Relaxed structures: amorphous Hf39Zr36La25 oxynitride with 40% N

A learned potential made each cell by melting and quenching, and DFT then relaxed it at 0 K.

A cell of the glass, with its volume free (Hf15La10N24O37Zr14), relaxed in r2SCAN+rVV10:
100
Lattice="11.32 0 0 0 11.32 0 0 0 11.32" pbc="T T T"
Zr 11.279 7.682 -0.001
O 10.334 3.648 0.141
Zr 0.773 10.968 0.324
Hf 0.772 4.643 0.435
Hf 5.017 6.334 0.42
O 9.4 8.177 0.617
Zr 5.146 10.638 0.58
O 2.836 5.175 0.728
N 4.978 1.506 1.154
La 8.692 5.428 1.204
O 10.658 0.577 1.343
N 7.477 3.331 1.276
O 4.959 8.531 1.279
O 7.158 10.039 1.322
N 2.008 0.98 1.396
O 0.809 9.076 1.385
N 11.075 6.188 1.536
La 8.364 0.753 2.11
N 1.082 3.748 2.281
N 5.075 5.354 2.282
Zr 5.908 3.272 2.58
La 2.881 8.634 2.646
Hf 0.472 1.828 2.684
O 4.484 10.638 2.709
Hf 3.515 1.091 2.781
Zr 3.062 4.79 2.77
N 7.536 7.508 2.994
La 9.813 8.528 3.007
Hf 6.298 9.143 3.047
O 2.064 6.516 3.166
O 9.923 2.299 3.277
O 3.919 2.973 3.346
Hf 0.229 5.422 3.442
N 6.884 1.856 3.731
O 9.52 5.003 3.813
Hf 5.984 6.338 3.875
O 10.007 10.605 3.859
O 1.785 1.062 4.039
N 4.884 8.109 4.051
O 6.696 4.368 4.269
O 7.277 10.458 4.28
Zr 8.505 3.131 4.464
O 10.884 7.045 4.538
O 1.597 4.46 4.685
O 2.289 8.969 5.006
N 4.416 5.688 5.309
Zr 6.516 0.782 5.412
Hf 9.081 6.206 5.504
Hf 9.129 10.657 5.621
O 7.105 6.549 5.675
O 9.029 8.554 5.727
N 8.674 1.43 5.755
Hf 3.826 7.79 5.785
O 4.481 0.769 5.872
La 2.226 11.197 6.129
N 8.556 4.333 6.303
Hf 2.709 4.858 6.252
Zr 5.996 4.673 6.421
La 0.442 8.179 6.511
O 6.411 2.532 6.737
O 10.741 10.516 6.867
O 2.391 6.721 6.959
O 7.26 10.762 6.993
O 10.241 6.483 7.178
N 4.797 8.759 7.198
La 7.044 8.346 7.324
N 4.192 3.962 7.429
Hf 8.555 2.67 7.491
Zr 4.518 1.94 7.634
O 1.296 4.342 7.768
O 1.756 9.588 7.767
N 2.538 1.388 7.973
O 6.314 5.962 7.991
N 10.314 3.16 8.523
O 9.017 0.815 8.57
Hf 0.933 2.469 8.646
Zr 10.64 5.254 8.721
Zr 10.391 10.572 8.881
La 3.532 9.161 9.127
Zr 7.202 11.266 9.193
N 5.36 1.169 9.425
N 7.727 3.255 9.396
La 3.078 5.283 9.387
N 8.568 9.494 9.353
Hf 7.069 5.251 9.624
N 0.08 0.868 9.937
O 9.093 5.73 9.898
N 0.655 6.14 10.095
O 0.188 9.438 10.194
O 5.99 9.762 10.192
Zr 9.543 2.146 10.349
O 1.683 3.391 10.259
O 3.8 7.203 10.343
N 5.328 4.519 10.588
La 3.261 1.732 10.77
Zr 6.436 2.54 10.885
N 7.88 0.906 10.966
N 6.916 6.797 11.079
Hf 7.659 8.698 11.065
O 3.272 10.598 11.09

A cell of the glass, with its volume free (Hf16La10N26O38Zr15), relaxed in r2SCAN+rVV10:
105
Lattice="11.475 0 0 0 11.475 0 0 0 11.475" pbc="T T T"
N 7.854 1.564 0.026
Hf 10.004 5.535 0.175
Zr 0.68 7.965 0.328
O 9.096 10.518 0.321
Zr 6.93 11.189 0.324
N 3.307 2.587 0.551
N 5.911 7.039 0.591
Hf 4.523 8.601 0.651
N 2.546 8.41 0.779
N 8.946 3.869 1.008
O 11.209 1.491 1.165
Zr 6.826 2.838 1.391
N 0.293 6.194 1.603
O 7.327 9.582 1.723
N 5.866 0.925 1.802
La 2.665 4.932 1.786
N 9.08 6.496 1.778
N 11.21 9.07 1.836
O 2.138 0.489 1.942
Zr 7.354 7.493 2.035
Zr 9.383 10.033 2.303
Hf 3.863 1.725 2.363
O 5.048 3.456 2.549
O 4.667 8.89 2.593
Hf 9.262 4.427 2.949
La 2.018 9.782 2.939
Zr 0.567 1.702 2.998
Zr 10.756 7.268 3.086
O 8.702 0.097 3.309
N 2.185 2.928 3.296
N 7.547 3.523 3.44
La 6.157 10.715 3.545
O 8.791 8.536 3.634
O 10.455 2.924 3.654
N 6.495 6.715 3.698
O 3.85 0.055 3.829
O 4.009 5.491 3.773
O 2.534 7.758 4.015
Hf 5.927 4.682 4.083
O 0.502 0.059 4.232
Hf 4.512 7.526 4.205
N 9.659 5.953 4.379
O 0.198 8.671 4.634
La 8.514 1.78 4.854
N 5.047 9.277 5.231
Hf 8.033 7.092 5.269
O 6.27 0.841 5.355
La 2.553 3.84 5.476
N 1.045 5.707 5.603
O 4.995 3.643 5.681
Hf 0.06 10.39 5.847
Zr 3.878 10.957 5.766
Zr 1.761 7.577 5.895
Hf 10.629 5.268 6.035
N 6.953 5.5 5.984
O 9.709 11.282 6.208
N 4.031 6.925 6.318
N 2.293 9.827 6.339
O 9.548 3.561 6.354
N 3.562 1.456 6.57
O 7.209 8.424 6.677
O 9.467 6.955 6.806
Zr 5.545 1.995 6.893
Hf 5.262 5.24 7.109
Zr 5.217 8.441 7.134
O 0.89 2.895 7.239
O 0.145 8.772 7.205
O 0.566 0.045 7.517
O 7.576 1.447 7.522
La 7.817 10.539 7.474
O 5.306 10.585 7.507
La 10.252 1.791 7.758
Hf 2.101 1.332 7.923
O 3.399 4.793 8.033
O 6.205 3.643 8.106
La 8.33 4.912 8.101
O 10.719 5.468 8.117
O 1.696 7.233 8.356
Zr 10.682 7.613 8.525
Hf 1.86 9.53 8.483
N 5.637 6.478 8.789
O 3.846 8.765 8.895
O 9.321 9.234 8.864
O 4.979 1.596 9.134
Hf 3.527 6.573 9.112
La 1.032 4.592 9.206
N 2.675 11.265 9.266
N 8.988 2.972 9.388
Hf 4.698 11.008 9.423
O 2.236 2.546 9.532
Zr 7.126 2.12 9.611
O 6.982 11.339 9.648
O 10.78 0.796 9.948
N 0.399 9.285 10.028
Hf 10.236 10.382 10.204
O 8.392 5.962 10.303
O 11.134 6.712 10.349
Zr 4.05 3.383 10.378
Hf 6.412 5.785 10.613
N 3.286 5.368 10.73
N 6.101 3.743 10.991
O 11.241 3.935 10.993
La 1.638 0.93 11.236
Zr 9.796 2.393 11.311
N 5.063 10.347 11.289

A cell of the glass, with its volume free (Hf15La10N24O37Zr14), relaxed in r2SCAN+rVV10:
100
Lattice="11.2126 0 0 0 11.2126 0 0 0 11.2126" pbc="T T T"
N 5.546 2.261 0.059
N 11.085 9.889 0.136
Zr 10.423 2.782 0.397
Zr 9.758 6.008 0.54
Zr 2.562 5.697 0.575
La 7.748 9.571 0.612
Hf 2.389 2.535 0.769
O 2.616 10.502 0.833
N 0.731 1.438 0.928
O 4.688 5.296 0.934
N 0.607 6.596 0.852
Zr 4.543 0.157 0.979
Hf 7.297 1.984 1.035
Hf 1.412 8.672 0.952
N 6.002 8.029 1.143
O 3.25 7.655 1.191
O 6.643 0.21 1.567
Zr 6.667 6.21 1.625
O 9.362 1.631 1.937
Hf 10.865 11.143 1.905
N 10.244 4.261 2.003
O 3.753 1.769 2.095
N 2.275 4.376 2.086
O 8.576 6.833 2.137
N 7.051 3.368 2.618
O 0.969 9.535 2.726
O 9.263 10.012 2.683
O 4.349 10.232 2.712
Hf 0.571 5.152 3.017
Zr 4.569 8.254 2.953
La 4.595 3.922 3.124
Hf 8.904 3.284 3.318
N 5.742 6.279 3.515
Zr 9.498 8.092 3.578
O 0.103 0.563 3.807
La 2.639 0.61 3.84
N 11.145 6.943 3.834
N 2.985 7.554 4.049
O 3.094 2.86 4.482
Hf 1.194 8.472 4.565
O 8.925 1.871 4.777
Hf 9.697 11.033 4.84
O 0.595 4.358 4.907
O 8.873 4.613 4.874
Zr 6.984 5.629 5.037
O 8.286 7.319 5.009
O 7.725 10.727 5.118
O 5.026 8.887 5.223
N 10.411 9.14 5.194
O 4.48 0.652 5.325
O 5.944 3.89 5.645
O 2.082 10.193 5.634
La 6.695 1.501 5.817
Zr 3.896 7.272 5.9
Zr 2.24 3.704 5.984
O 3.48 5.31 6.221
La 10.196 2.985 6.43
La 10.303 6.604 6.371
O 1.544 7.483 6.402
La 7.164 8.974 6.39
O 1.327 1.934 6.534
O 10.227 0.4 6.727
N 6.034 6.494 6.663
Zr 4.046 10.454 6.655
Hf 0.995 11.157 7.13
Hf 5.102 4.662 7.428
O 5.913 10.86 7.397
O 3.616 3.167 7.687
O 3.706 8.468 7.66
N 8.484 2.042 7.801
O 0.9 4.149 7.762
O 9.005 4.97 7.79
O 8.891 8.039 7.799
N 2.87 0.221 8.079
Hf 1.761 8.078 8.395
N 0.478 9.73 8.512
N 6.254 3.507 8.687
O 11.194 7.042 8.682
Hf 2.059 2.371 8.802
Hf 9.527 0.722 8.93
La 7.535 6.502 8.929
La 5.187 1.179 9.132
N 0.301 1.294 9.131
Zr 8.31 3.511 9.194
O 5.131 5.898 9.248
Zr 0.663 5.194 9.416
Hf 10.02 8.746 9.417
O 8.626 10.225 9.502
O 2.371 6.504 9.645
O 2.315 9.005 10.185
N 10.153 4.476 10.336
Hf 1.527 10.992 10.262
N 3.048 1.377 10.406
La 4.477 8.14 10.356
N 1.959 3.924 10.474
N 8.776 1.896 10.579
Zr 5.593 4.258 10.587
O 5.347 10.356 10.559
N 8.903 7.558 10.652
N 7.406 4.952 11.082

A cell of the glass, with its volume free (Hf16La9N25O36Zr14), relaxed in r2SCAN+rVV10:
100
Lattice="11.2684 0 0 0 11.2684 0 0 0 11.2684" pbc="T T T"
N 2.641 5.916 0.114
O 0.436 3.589 0.274
N 0.07 7.392 0.329
La 5.078 4.256 0.53
N 7.313 10.91 0.49
O 3.054 2.926 0.67
Hf 4.097 7.423 0.74
O 9.983 1.286 0.983
N 5.884 2.093 1.076
Hf 9.803 4.597 1.265
N 5.538 8.871 1.306
O 10.222 9.857 1.268
Zr 8.025 1.675 1.436
N 8.488 6.218 1.443
N 2.493 10.982 1.533
Zr 0.302 0.093 1.586
Zr 4.004 1.225 1.691
Zr 9.824 7.956 1.821
Hf 1.248 6.554 1.954
Zr 1.69 3.447 2.085
N 5.162 6.108 2.062
O 8.637 3.403 2.302
Hf 6.731 10.24 2.299
N 2.87 7.828 2.422
N 0.037 4.837 2.609
Zr 6.893 7.033 2.632
N 0.527 1.98 2.981
O 8.097 8.866 3.003
N 5.087 0.005 3.09
O 7.733 0.563 3.216
N 2.719 4.879 3.239
N 11.242 7.635 3.189
Zr 3.767 9.634 3.192
O 3.079 2.18 3.322
O 0.342 10.534 3.523
Hf 3.942 6.445 3.774
N 5.185 8.364 4.164
Zr 10.99 3.539 4.271
Hf 1.619 0.833 4.442
N 7.338 6.442 4.501
Hf 1.031 8.71 4.577
La 9.486 10.577 4.592
N 2.608 10.139 4.831
Zr 6.075 0.793 4.861
Hf 3.335 3.626 4.98
O 5.222 2.555 5.104
La 7.004 4.231 5.137
O 4.709 5.171 5.115
O 9.329 3.673 5.302
O 1.198 4.254 5.422
O 2.324 7.195 5.409
Zr 6.687 8.029 5.538
N 11.148 1.257 5.588
N 7.93 1.028 5.851
O 2.698 1.771 5.908
N 11.101 9.292 6.069
O 8.33 9.098 6.199
O 5.585 10.651 6.197
Hf 9.536 2.031 6.57
Hf 1.713 5.821 6.815
O 10.974 6.275 6.931
La 3.742 9.165 6.892
O 3.175 4.381 7.016
O 5.566 7.735 7.15
O 6.518 4.341 7.36
Zr 9.947 8.154 7.465
La 0.615 11.002 7.636
La 7.471 10.861 7.763
La 3.729 1.992 8.046
O 9.83 0.711 8.117
O 2.802 7.01 8.147
N 9.333 3.392 8.164
La 4.965 5.759 8.297
Hf 10.142 5.2 8.516
O 2.83 10.831 8.461
N 6.146 1.691 8.64
N 8.75 6.637 8.604
O 9.125 9.513 8.839
Hf 7.376 3.291 8.873
N 0.289 8.487 8.889
O 0.947 5.328 9.041
O 1.536 2.361 9.133
O 5.883 10.272 9.468
O 3.981 3.912 9.608
Hf 1.551 7.197 9.967
La 10.456 1.966 10.072
O 6.706 4.732 10.123
Zr 2.05 3.956 10.247
Zr 10.421 9.284 10.408
Hf 6.078 0.9 10.523
O 9.531 4.854 10.503
Hf 8.004 6.315 10.482
O 5.932 7.163 10.474
O 7.996 2.145 10.598
O 2.979 8.611 10.61
Zr 2.561 10.607 10.61
N 0.515 10.994 10.578
O 4.077 0.722 10.778
Hf 6.654 9.102 10.83
O 8.504 8.286 11.067

A cell of the glass, with its volume free (Hf15La10N24O37Zr14), relaxed in r2SCAN+rVV10:
100
Lattice="11.2294 0 0 0 11.2294 0 0 0 11.2294" pbc="T T T"
Hf 3.56 0.926 0.064
O 8.002 9.722 0.109
N 5.026 10.655 0.271
N 2.522 8.999 0.394
N 0.65 6.876 0.63
Hf 4.275 4.099 0.871
O 10.84 1.483 1.209
Hf 1.167 2.668 1.16
Zr 2.738 7.004 1.213
O 4.856 2.102 1.32
Hf 6.428 6.828 1.29
O 10.878 9.824 1.317
Zr 6.419 0.675 1.632
La 9.899 5.649 1.576
N 2.341 0.682 1.676
O 8.406 3.859 1.777
O 8.423 0.332 1.916
N 4.715 7.814 1.941
Zr 8.912 9.478 1.945
Hf 4.045 9.679 1.855
O 2.673 3.84 2.203
N 5.521 5.179 2.218
N 8.165 7.434 2.22
O 0.039 3.742 2.425
Hf 1.051 10.586 2.831
O 5.171 10.89 3.038
Zr 6.957 4.005 3.063
O 2.233 6.39 3.129
La 9.456 2.146 3.218
O 6.607 2.055 3.269
O 2.509 9.204 3.253
La 4.013 1.691 3.654
Hf 1.384 4.544 3.778
O 8.208 9.747 3.823
O 11.03 0.594 3.88
N 10.799 5.962 3.86
N 10.911 9.119 3.925
Zr 0.798 7.533 4.44
O 2.23 0.124 4.528
La 4.266 6.562 4.476
N 8.11 4.664 4.633
La 8.243 7.562 4.634
N 2.325 2.917 4.662
Zr 9.811 10.465 5.123
N 10.798 3.214 5.323
O 8.618 0.883 5.371
Zr 0.966 1.613 5.439
O 4.868 4.165 5.398
Hf 9.985 5.005 5.543
N 2.188 5.451 5.576
Zr 3.393 9.911 5.599
O 6.347 6.554 5.681
O 2.461 8.052 5.688
O 4.52 0.569 5.937
O 5.204 8.943 5.985
O 8.791 9.222 6.333
Hf 3.017 3.795 6.384
Zr 6.724 4.41 6.37
O 11.072 6.943 6.378
La 6.787 11.08 6.486
O 11.042 0.078 6.614
O 6.853 2.49 7.095
N 1.906 2.082 7.22
O 8.809 4.746 7.219
Zr 1.987 6.708 7.33
La 9.291 2.208 7.425
N 2.672 10.335 7.444
Hf 5.975 7.393 7.532
Hf 3.695 0.994 7.777
N 3.977 6.925 8.035
O 4.163 3.104 8.158
N 6.16 5.25 8.185
O 7.908 7.236 8.185
La 9.953 8.221 8.193
N 2.078 4.804 8.439
Hf 0.846 11.201 8.382
N 7.997 0.196 8.592
O 5.841 9.039 8.782
O 5.305 0.621 8.877
O 11.096 1.708 9.038
Hf 4.226 5.059 9.108
N 1.18 7.624 9.084
Zr 1.639 2.809 9.235
Hf 8.119 5.342 9.224
Zr 6.508 2.496 9.262
La 3.544 9.015 9.361
N 8.32 3.268 9.48
N 2.461 0.748 9.559
N 10.987 10.049 9.58
O 10.021 6.052 9.704
Zr 6.721 10.513 9.906
Zr 0.777 5.819 10.065
O 5.361 3.795 10.432
La 9.478 0.827 10.726
O 0.509 3.803 10.787
O 7.226 6.141 10.876
O 6.999 1.229 10.96
O 2.838 2.877 11.005
N 3.448 5.74 11
Hf 0.61 8.813 11.036

A cell of the glass, with its volume free (Hf15La10N24O37Zr14), relaxed in r2SCAN+rVV10:
100
Lattice="11.2678 0 0 0 11.2678 0 0 0 11.2678" pbc="T T T"
La 7.976 8.145 0.049
O 7.404 1.625 0.149
La 3.175 2.632 0.195
N 2.106 6.866 0.393
O 10.146 0.662 0.599
Hf 10.984 2.684 0.734
O 10.412 8.978 0.667
N 0.237 4.794 0.825
La 6.03 5.121 0.913
Zr 11.134 6.87 1.034
Hf 0.322 10.712 1.222
Hf 6.692 0.362 1.576
O 4.16 9.18 1.597
N 1.333 1.408 1.709
O 3.815 4.278 1.745
O 6.826 7.18 2.011
O 4.969 1.25 2.065
O 9.546 6.281 2.206
Zr 2.604 5.843 2.26
N 10.288 2.966 2.648
O 6.76 3.69 2.711
La 3.244 11.062 2.755
O 0.86 6.859 2.873
Hf 5.463 8.265 2.868
O 6.644 9.955 2.859
N 8.106 0.844 3.021
O 0.966 10.122 3.003
Hf 10.793 4.941 3.155
N 4.078 6.707 3.421
Zr 0.969 2.206 3.615
Zr 8.31 2.789 3.557
N 1.516 4.29 3.574
O 9.257 8.807 3.715
La 4.573 3.189 3.929
N 2.761 1.521 4.324
La 8.325 6.739 4.261
Zr 8.324 10.503 4.264
O 9.374 4.357 4.583
La 0.175 8.665 4.617
O 6.198 8.027 4.784
O 4.186 10.372 4.821
O 10.732 6.309 4.981
O 6.569 5.258 5.096
O 11.063 1.668 5.271
Hf 1.722 5.258 5.4
Hf 4.874 6.362 5.419
N 3.631 4.753 5.721
N 7.969 2.557 5.786
O 4.854 2.022 5.995
N 9.917 10.313 6.005
N 7.204 10.554 5.968
Hf 3.298 0.591 6.05
O 1.467 7.15 6.145
Hf 10.013 3.171 6.246
Hf 5.431 9.479 6.187
N 0.496 4.294 6.648
N 4.221 7.873 6.676
N 1.834 10.277 6.678
Hf 0.052 0.17 6.809
Zr 6.626 1.264 6.819
O 9.185 7.622 6.784
Zr 7.259 4.407 6.885
Zr 10.749 6.307 7.207
Zr 8.457 9.404 7.407
O 4.778 11.065 7.377
O 2.138 1.763 7.5
O 5.742 5.742 7.545
Hf 2.407 8.375 7.512
N 9.107 4.832 7.681
O 10.431 1.9 7.821
La 4.119 3.891 7.894
N 6.379 3.038 8.071
N 6.493 8.84 8.147
Zr 0.886 3.081 8.615
N 0.691 7.636 8.618
N 7.172 0.477 8.707
O 3.189 6.467 8.664
Zr 5.125 7.342 8.69
O 11.237 10.739 8.779
O 0.017 5.022 9.031
N 3.753 9.182 9.227
La 2.416 -0.001 9.276
O 9.111 9.409 9.396
Hf 5.704 10.437 9.385
N 2.443 3.98 9.566
La 9.299 0.806 9.765
Zr 9.346 5.013 9.847
Zr 1.701 5.871 9.84
Hf 6.183 2.109 9.928
Hf 11.066 8.97 9.863
N 4.547 0.905 10.103
O 0.881 1.891 10.267
O 9.601 3.151 10.489
O 10.095 6.953 10.457
O 5.167 3.701 10.594
O 7.677 5.815 10.618
O 5.112 7.275 10.769
N 1.549 9.854 11.065
Zr 3.314 8.492 11.173
O 6.649 10.15 11.22
